Relaxed structures: MoSi2N4 on BiOI

In the stack, the two sheets are strained by up to about 3% to share a cell.

The stack (Bi14I14Mo15N60O14Si30), relaxed in r2SCAN+rVV10:
147
Lattice="8.7937 0 0 1.6161 12.499 0 0 0 30.6218" pbc="T T F"
I 4.397 0 6.989
I 0.859 1.786 6.989
I 6.115 3.571 6.989
I 2.577 5.357 6.989
I 7.833 7.142 6.989
I 4.295 8.928 6.989
I 9.551 10.714 6.989
Bi 7.025 0.893 8.847
Bi 3.488 2.679 8.847
Bi 8.743 4.464 8.847
Bi 5.205 6.25 8.847
Bi 1.667 8.036 8.847
Bi 6.922 9.821 8.847
Bi 3.386 11.606 8.847
O 0 0 10.08
O 2.628 0.893 10.077
O 5.256 1.786 10.078
O 7.883 2.679 10.079
O 1.719 3.572 10.08
O 4.346 4.464 10.079
O 6.974 5.357 10.077
O 0.809 6.249 10.079
O 3.436 7.142 10.078
O 6.063 8.035 10.077
O 8.692 8.928 10.079
O 2.527 9.821 10.079
O 5.154 10.713 10.078
O 7.782 11.606 10.077
Bi 4.397 0.001 11.312
Bi 0.86 1.785 11.31
Bi 6.115 3.571 11.31
Bi 2.576 5.358 11.309
Bi 7.832 7.142 11.312
Bi 4.295 8.928 11.31
Bi 9.55 10.713 11.31
I 7.02 0.892 13.164
I 3.488 2.674 13.164
I 8.741 4.467 13.165
I 5.209 6.252 13.163
I 1.668 8.034 13.168
I 6.923 9.821 13.169
I 3.386 11.607 13.168
N 1.791 1.011 16.672
N 4.722 1.01 16.671
N 7.655 1.011 16.685
N 3.286 3.512 16.682
N 6.217 3.51 16.668
N 9.15 3.508 16.68
N 1.852 6.009 16.671
N 4.782 6.009 16.687
N 7.714 6.01 16.672
N 3.348 8.51 16.672
N 6.278 8.509 16.675
N 9.208 8.51 16.676
N 1.91 11.009 16.673
N 4.844 11.009 16.675
N 7.775 11.011 16.676
Si 0.331 1.836 17.167
Si 3.261 1.836 17.162
Si 6.192 1.837 17.162
Si 1.825 4.336 17.165
Si 4.757 4.335 17.166
Si 7.688 4.335 17.161
Si 3.321 6.836 17.163
Si 6.253 6.836 17.164
Si 9.184 6.836 17.161
Si 1.885 9.336 17.161
Si 4.817 9.335 17.163
Si 7.747 9.336 17.163
Si 3.381 11.835 17.16
Si 6.313 11.836 17.162
Si 9.244 11.835 17.165
N 0.329 1.832 18.902
N 3.259 1.832 18.899
N 6.189 1.833 18.899
N 1.822 4.333 18.901
N 4.755 4.331 18.901
N 7.684 4.332 18.898
N 3.316 6.833 18.899
N 6.25 6.832 18.9
N 9.181 6.831 18.898
N 1.883 9.332 18.898
N 4.814 9.332 18.899
N 7.745 9.332 18.899
N 3.378 11.832 18.897
N 6.31 11.832 18.899
N 9.241 11.831 18.901
Mo 0.305 0.163 20.143
Mo 3.236 0.163 20.142
Mo 6.168 0.163 20.143
Mo 1.801 2.663 20.144
Mo 4.732 2.663 20.143
Mo 7.663 2.663 20.143
Mo 3.296 5.163 20.143
Mo 6.228 5.163 20.143
Mo 9.158 5.163 20.143
Mo 1.86 7.663 20.143
Mo 4.792 7.663 20.143
Mo 7.723 7.663 20.142
Mo 3.357 10.163 20.142
Mo 6.288 10.163 20.143
Mo 9.219 10.162 20.143
N 0.327 1.832 21.387
N 3.259 1.832 21.386
N 6.19 1.832 21.386
N 1.822 4.332 21.386
N 4.754 4.332 21.386
N 7.685 4.332 21.386
N 3.318 6.832 21.386
N 6.249 6.832 21.386
N 9.18 6.832 21.386
N 1.883 9.332 21.386
N 4.814 9.332 21.386
N 7.745 9.332 21.386
N 3.379 11.832 21.386
N 6.31 11.832 21.386
N 9.241 11.832 21.386
Si 0.33 1.837 23.124
Si 3.262 1.837 23.124
Si 6.193 1.837 23.124
Si 1.825 4.337 23.123
Si 4.756 4.337 23.123
Si 7.687 4.337 23.123
Si 3.322 6.836 23.123
Si 6.253 6.836 23.123
Si 9.184 6.836 23.123
Si 1.886 9.336 23.123
Si 4.818 9.336 23.123
Si 7.749 9.336 23.123
Si 3.383 11.836 23.123
Si 6.314 11.836 23.123
Si 9.245 11.836 23.123
N 1.792 1.011 23.613
N 4.723 1.011 23.613
N 7.654 1.011 23.613
N 3.286 3.511 23.613
N 6.218 3.511 23.612
N 9.149 3.511 23.613
N 1.852 6.011 23.612
N 4.783 6.011 23.612
N 7.714 6.011 23.612
N 3.347 8.51 23.613
N 6.279 8.51 23.613
N 9.21 8.51 23.613
N 1.913 11.01 23.612
N 4.844 11.01 23.612
N 7.775 11.01 23.613
